Relaxed point defects in CsAlTe2 (C2/c)

Each is one defect in a periodic cell, named by the atoms that it adds and removes. Nearby atoms may have rearranged, and its site needn't be the most stable one. Unless it was free, the lattice is the bulk crystal's, which may come from another functional.

Al in place of one Te atom (Al17Cs16Te31, charge -3), loosely relaxed in r2SCAN:
64
Lattice="12.0288 0 0.0033 0 12.0289 0 -3.0084 0 17.8152" pbc="T T T"
Te 5.238 2.263 1.382
Te 8.251 5.268 1.447
Te 11.252 8.28 1.387
Te 2.233 11.298 1.44
Cs 11.277 2.238 1.822
Cs 5.259 8.258 1.822
Cs 2.269 5.239 1.877
Cs 8.272 11.268 1.877
Al 3.765 0.783 2.997
Al 6.725 3.737 2.988
Al 9.779 6.791 2.996
Al 0.712 9.762 2.98
Te 8.34 2.248 4.402
Te 11.275 5.179 4.411
Te 5.256 5.341 4.447
Te 2.325 8.252 4.381
Te 5.266 11.201 4.414
Te 11.254 11.356 4.431
Te 2.176 2.257 4.46
Te 8.183 8.265 4.462
Al 0.728 6.786 5.84
Al 6.744 0.772 5.853
Al 3.784 3.731 5.891
Al 9.8 9.748 5.886
Cs 2.272 11.21 7.049
Cs -0.824 2.282 7.139
Cs 8.279 5.248 7.099
Cs 5.238 8.286 7.176
Te 2.266 5.299 7.419
Te 8.245 11.268 7.422
Te 5.304 2.265 7.492
Te -0.742 8.249 7.48
Al 0.7 0.7 9.953
Te 9.756 3.774 10.344
Te 3.748 9.768 10.346
Te 6.766 6.771 10.423
Cs 3.529 3.54 10.774
Cs 9.894 9.899 10.817
Cs 6.788 0.771 10.914
Cs 0.758 6.785 10.913
Al -0.55 2.038 11.693
Al 2.019 11.486 11.712
Al 8.308 5.215 11.938
Al 5.202 8.317 11.929
Te -2.229 0.72 13.424
Te 3.719 0.775 13.418
Te 0.769 3.727 13.417
Te 6.673 3.78 13.418
Te 3.776 6.678 13.413
Te 9.745 6.843 13.426
Te 0.712 9.799 13.439
Te 6.831 9.752 13.418
Al 8.293 2.267 14.83
Al -0.771 5.226 14.832
Al 2.266 8.293 14.834
Al 5.222 11.266 14.833
Cs 0.74 0.749 15.832
Cs 3.73 3.742 15.897
Cs 6.751 6.758 15.897
Cs -2.245 9.809 15.903
Te 6.752 0.756 16.435
Te 0.75 6.754 16.434
Te -2.313 3.805 16.481
Te 3.805 9.721 16.483

Al in place of one Te atom (Al17Cs16Te31, charge +2, atomic moments summing to 0.4 μB), relaxed in r2SCAN:
64
Lattice="12.0288 0 0.0033 0 12.0289 0 -3.0084 0 17.8152" pbc="T T T"
Te 11.246 8.221 1.405
Te 2.169 11.135 1.356
Te 8.253 5.204 1.504
Cs 5.354 8.133 1.648
Cs 11.224 2.281 1.742
Cs 2.09 5.539 1.749
Cs 8.499 11.113 1.753
Te 4.776 2.543 1.971
Al 3.816 0.235 2.947
Al 9.831 6.709 3.043
Al 0.689 9.678 3.038
Al 6.776 3.842 3.218
Te 5.472 10.892 4.305
Te 8.268 8.267 4.438
Te -0.695 11.419 4.423
Al 3.188 2.249 4.467
Te 8.377 2.251 4.464
Te -0.674 5.121 4.475
Te 2.353 8.271 4.465
Te 5.42 5.652 4.574
Al 6.773 0.666 5.714
Al 3.758 4.273 5.941
Al 0.679 6.863 5.878
Al 9.818 9.816 5.868
Te 4.785 1.979 6.961
Cs 8.471 5.427 7.126
Cs -0.775 2.221 7.158
Cs 5.369 8.389 7.242
Cs 2.079 11.023 7.152
Te 8.233 11.301 7.417
Te -0.79 8.315 7.515
Te 2.144 5.399 7.566
Te 9.741 3.744 10.321
Te 3.744 9.78 10.35
Te 0.743 0.749 10.377
Te 6.738 6.734 10.384
Cs 6.741 0.75 10.845
Cs 3.742 3.743 10.765
Cs 9.747 9.782 10.793
Cs 0.713 6.801 10.924
Al -0.795 2.266 11.933
Al 8.264 5.221 11.949
Al 5.225 8.275 11.947
Al 2.257 11.266 11.957
Te 9.764 0.66 13.368
Te 3.728 0.854 13.371
Te 0.819 3.733 13.357
Te 6.655 3.757 13.379
Te 3.753 6.673 13.376
Te 9.733 6.834 13.366
Te 0.646 9.796 13.38
Te 6.832 9.756 13.363
Al 8.28 2.276 14.779
Al -0.793 5.226 14.762
Al 2.266 8.3 14.77
Al 5.226 11.262 14.761
Cs 0.717 0.768 15.905
Cs 6.734 6.747 15.897
Cs -2.297 9.735 15.886
Cs 3.725 3.752 15.979
Te 6.75 0.749 16.329
Te 0.742 6.75 16.309
Te -2.251 3.743 16.396
Te 3.732 9.806 16.383

Al in place of one Te atom (Al17Cs16Te31, charge -2, atomic moments summing to 0.2 μB), relaxed in r2SCAN:
64
Lattice="12.0288 0 0.0033 0 12.0289 0 -3.0084 0 17.8152" pbc="T T T"
Te 5.238 2.266 1.387
Te 11.254 8.281 1.389
Te 8.256 5.264 1.455
Te 2.241 11.289 1.452
Cs 11.273 2.24 1.813
Cs 5.257 8.259 1.811
Cs 2.266 5.246 1.857
Cs 8.272 11.272 1.858
Al 3.768 0.781 3.019
Al 6.726 3.74 3.014
Al 9.781 6.793 3.016
Al 0.713 9.757 3.009
Te 8.341 2.245 4.417
Te 11.279 5.181 4.416
Te 2.328 8.246 4.398
Te 5.272 11.193 4.414
Te 11.255 11.359 4.441
Te 2.168 2.265 4.451
Te 5.252 5.348 4.452
Te 8.176 8.27 4.454
Al 6.742 0.767 5.864
Al 3.777 3.736 5.89
Al 0.728 6.782 5.858
Al 9.791 9.748 5.886
Cs 2.289 11.213 7.014
Cs -0.826 2.302 7.101
Cs 8.273 5.254 7.091
Cs 5.241 8.283 7.168
Te 2.258 5.284 7.433
Te 8.247 11.266 7.432
Te 5.285 2.259 7.493
Te -0.755 8.249 7.486
Al 0.711 0.708 10.048
Te 9.751 3.78 10.344
Te 3.759 9.763 10.347
Te 6.768 6.773 10.411
Cs 3.58 3.59 10.795
Cs 9.866 9.872 10.811
Cs 6.772 0.761 10.9
Cs 0.752 6.777 10.901
Al -0.606 2.097 11.757
Al 2.081 11.429 11.775
Al 8.301 5.227 11.935
Al 5.215 8.308 11.928
Te -2.243 0.704 13.412
Te 3.731 0.792 13.418
Te 0.787 3.737 13.412
Te 6.669 3.775 13.392
Te 3.771 6.674 13.391
Te 9.747 6.85 13.411
Te 0.695 9.782 13.426
Te 6.841 9.752 13.402
Al 8.288 2.274 14.807
Al -0.778 5.231 14.812
Al 2.271 8.287 14.812
Al 5.228 11.255 14.813
Cs 0.739 0.748 15.846
Cs 3.736 3.745 15.914
Cs 6.751 6.757 15.901
Cs -2.248 9.801 15.92
Te 6.757 0.751 16.396
Te 0.75 6.753 16.4
Te -2.299 3.789 16.454
Te 3.788 9.733 16.456

Al in place of one Cs atom (Al17Cs15Te32, charge +2), relaxed in r2SCAN:
64
Lattice="12.0288 0 0.0033 0 12.0289 0 -3.0084 0 17.8152" pbc="T T T"
Te 5.372 2.178 1.292
Te 11.212 8.371 1.297
Te 8.272 5.28 1.432
Te 2.273 11.276 1.438
Cs 5.148 8.165 1.65
Cs 11.363 2.33 1.655
Cs 8.298 11.299 1.808
Al 3.855 0.787 2.883
Al 6.748 3.697 2.892
Al 9.815 6.855 2.882
Al 0.695 9.749 2.9
Te 2.248 2.419 4.36
Te -0.574 5.247 4.35
Al 2.269 5.269 4.417
Te 5.108 5.284 4.39
Te 2.281 8.117 4.402
Te 8.32 2.369 4.486
Te 8.236 8.192 4.464
Te 5.19 11.239 4.467
Te -0.639 11.323 4.489
Al 6.78 0.757 5.848
Al 9.782 9.776 5.851
Al 3.979 3.534 6.001
Al 0.529 6.977 6.001
Cs -0.844 2.15 7.141
Cs 5.398 8.399 7.148
Cs 8.276 5.291 7.161
Cs 2.281 11.303 7.162
Te 2.237 5.24 7.25
Te 8.283 11.286 7.416
Te 5.351 2.161 7.628
Te -0.86 8.332 7.629
Te 0.779 0.785 10.347
Te 9.79 3.764 10.284
Te 3.786 9.788 10.303
Te 6.76 6.784 10.352
Cs 3.765 3.781 10.831
Cs 6.795 0.722 10.945
Cs 0.776 6.798 10.902
Cs 9.745 9.832 10.866
Al -0.761 2.291 11.916
Al 8.296 5.247 11.9
Al 5.26 8.309 11.939
Al 2.299 11.283 11.917
Te 0.842 3.774 13.322
Te 6.699 3.768 13.323
Te 9.769 6.861 13.306
Te 0.697 9.813 13.337
Te -2.233 0.697 13.35
Te 3.762 0.848 13.362
Te 3.783 6.711 13.352
Te 6.852 9.763 13.394
Al -0.772 5.262 14.739
Al 8.324 2.323 14.778
Al 2.272 8.301 14.775
Al 5.24 11.267 14.795
Cs 0.726 0.793 15.845
Cs 6.808 6.725 15.848
Cs 3.751 3.82 15.89
Cs -2.187 9.76 15.889
Te 6.782 0.779 16.319
Te 0.738 6.773 16.295
Te -2.229 3.808 16.372
Te 3.75 9.787 16.401

Al in place of one Cs atom (Al17Cs15Te32, charge +1, atomic moments summing to 0.5 μB), relaxed in r2SCAN:
64
Lattice="12.0288 0 0.0033 0 12.0289 0 -3.0084 0 17.8152" pbc="T T T"
Te 5.34 2.204 1.344
Te 11.224 8.346 1.349
Te 8.276 5.275 1.455
Te 2.268 11.281 1.455
Cs 11.427 2.395 1.72
Cs 5.098 8.107 1.712
Cs 8.292 11.295 1.815
Al 3.848 0.767 2.943
Al 9.792 6.848 2.947
Al 6.769 3.694 2.95
Al 0.691 9.771 2.953
Al 2.273 5.27 4.188
Te 2.247 2.285 4.449
Te -0.716 5.243 4.445
Te 8.367 2.297 4.465
Te 5.252 5.285 4.469
Te 8.191 8.248 4.456
Te 2.283 8.253 4.472
Te 5.249 11.198 4.453
Te -0.712 11.365 4.466
Al 6.784 0.751 5.849
Al 9.774 9.78 5.854
Al 3.966 3.558 5.958
Al 0.558 6.959 5.956
Cs -0.807 2.191 7.106
Cs 8.28 5.277 7.095
Cs 5.351 8.353 7.111
Cs 2.273 11.292 7.094
Te 2.261 5.258 7.211
Te 8.278 11.283 7.431
Te 5.351 2.167 7.606
Te -0.834 8.342 7.602
Te 0.779 0.784 10.343
Te 9.784 3.765 10.276
Te 6.77 6.787 10.348
Te 3.79 9.799 10.293
Cs 3.762 3.781 10.777
Cs 9.747 9.825 10.838
Cs 6.789 0.729 10.914
Cs 0.774 6.794 10.853
Al -0.764 2.292 11.908
Al 8.298 5.249 11.899
Al 5.262 8.314 11.927
Al 2.302 11.287 11.912
Te -2.23 0.689 13.346
Te 0.848 3.772 13.314
Te 6.687 3.769 13.312
Te 3.786 6.709 13.342
Te 9.772 6.871 13.301
Te 0.689 9.813 13.323
Te 3.76 0.855 13.366
Te 6.854 9.762 13.396
Al -0.773 5.259 14.727
Al 8.32 2.323 14.762
Al 2.272 8.302 14.759
Al 5.238 11.268 14.799
Cs 0.733 0.794 15.88
Cs 3.746 3.812 15.926
Cs 6.81 6.733 15.881
Cs -2.196 9.754 15.926
Te 6.786 0.787 16.316
Te 0.74 6.773 16.28
Te -2.231 3.803 16.36
Te 3.743 9.779 16.398

One Cs vacancy (Al32Cs31Te64, charge -1), relaxed in r2SCAN:
127
Lattice="12.0288 -12.0289 0.0033 12.0288 12.0289 0.0033 -3.0084 0 17.8152" pbc="T T T"
Te 11.249 -3.741 1.389
Te 14.256 -0.725 1.433
Te 5.287 2.222 1.393
Te 17.271 2.274 1.391
Te 8.302 5.233 1.434
Te 11.305 8.242 1.396
Te 8.276 -6.779 1.487
Te 2.247 -0.749 1.489
Cs 17.289 -3.765 1.813
Cs 11.271 2.251 1.816
Cs 11.27 -9.784 1.9
Cs 14.288 -6.761 1.893
Cs 5.254 -3.765 1.867
Cs 8.257 -0.76 1.913
Cs 20.304 -0.753 1.898
Cs 14.3 5.28 1.913
Al 9.827 -5.259 3.046
Al 12.749 -2.268 2.999
Al 3.764 0.804 3.049
Al 15.797 0.777 3.002
Al 6.756 3.729 3.001
Al 18.788 3.698 3.049
Al 9.804 6.772 3.005
Al 12.723 9.765 3.055
Te 14.365 -3.74 4.415
Te 17.269 -0.841 4.414
Te 11.276 -0.662 4.44
Te 2.161 2.295 4.448
Te 8.358 2.254 4.441
Te 14.193 2.257 4.438
Te 11.28 5.168 4.442
Te 5.283 5.346 4.411
Te 8.185 8.245 4.413
Te 11.311 -6.863 4.453
Te 8.205 -3.786 4.475
Te 5.232 -0.82 4.482
Te 20.388 2.214 4.464
Te 17.317 5.322 4.48
Te 14.347 8.299 4.49
Te 11.237 11.367 4.463
Al 12.783 -5.24 5.864
Al 9.807 -2.279 5.877
Al 18.764 0.741 5.869
Al 6.742 0.784 5.877
Al 15.809 3.721 5.88
Al 3.784 3.764 5.862
Al 12.746 6.785 5.883
Al 9.764 9.742 5.87
Cs 8.447 -6.95 7.033
Cs 14.29 -0.759 7.006
Cs 2.061 -0.552 7.043
Cs 8.257 5.273 7.005
Cs 5.267 -3.769 7.086
Cs 17.293 -3.77 7.058
Cs 11.281 2.249 7.077
Te 14.394 -6.655 7.427
Te 20.176 -0.871 7.432
Te 8.287 -0.733 7.433
Te 14.266 5.241 7.438
Te 11.318 -3.733 7.494
Te 17.26 2.211 7.498
Te 5.29 2.295 7.491
Te 11.231 8.234 7.498
Te 15.792 -2.253 10.315
Te 3.747 -2.241 10.319
Te 9.773 3.763 10.316
Te 9.789 -8.282 10.356
Te 6.775 -5.276 10.385
Te 0.745 0.766 10.41
Te 12.787 0.76 10.379
Te 6.773 6.774 10.379
Cs 9.763 -2.264 10.724
Cs 3.702 3.739 10.709
Cs 15.797 3.768 10.728
Cs 9.793 9.83 10.713
Cs 12.753 -5.317 10.782
Cs 6.754 0.749 10.788
Cs 18.844 0.775 10.783
Cs 12.784 6.775 10.788
Al 5.238 -3.736 11.923
Al 17.27 -3.733 11.937
Al 2.26 -0.754 11.948
Al 14.314 -0.773 11.934
Al 11.255 2.282 11.936
Al 8.292 5.248 11.937
Al 11.258 -9.754 11.973
Al 8.309 -6.805 11.952
Te 12.698 -2.262 13.343
Te 9.77 -11.363 13.405
Te 6.677 -8.267 13.385
Te 12.866 -8.272 13.413
Te 15.784 -5.35 13.352
Te 3.757 -5.345 13.361
Te 9.767 -5.17 13.386
Te 0.669 -2.259 13.379
Te 6.843 -2.256 13.364
Te 18.881 -2.249 13.36
Te 9.77 0.67 13.355
Te 3.758 0.84 13.384
Te 15.796 0.84 13.354
Te 6.681 3.757 13.351
Te 12.862 3.765 13.362
Te 9.778 6.859 13.357
Al 8.283 -9.749 14.809
Al 11.247 -6.781 14.807
Al 2.28 -3.739 14.792
Al 14.303 -3.739 14.776
Al 5.238 -0.776 14.793
Al 17.275 -0.766 14.786
Al 8.287 2.277 14.783
Al 11.255 5.249 14.786
Cs 6.752 -5.267 15.94
Cs 12.783 0.747 15.912
Cs 6.764 6.768 15.913
Cs 9.773 -2.245 15.982
Cs 0.743 0.74 15.951
Cs 3.768 3.767 15.989
Cs 15.795 3.769 16
Cs 9.779 9.78 16.006
Te 6.773 0.746 16.35
Te 9.758 -8.257 16.431
Te 12.777 -5.241 16.354
Te 3.762 -2.262 16.42
Te 15.783 -2.251 16.394
Te 18.779 0.754 16.368
Te 9.77 3.766 16.402
Te 12.786 6.757 16.356
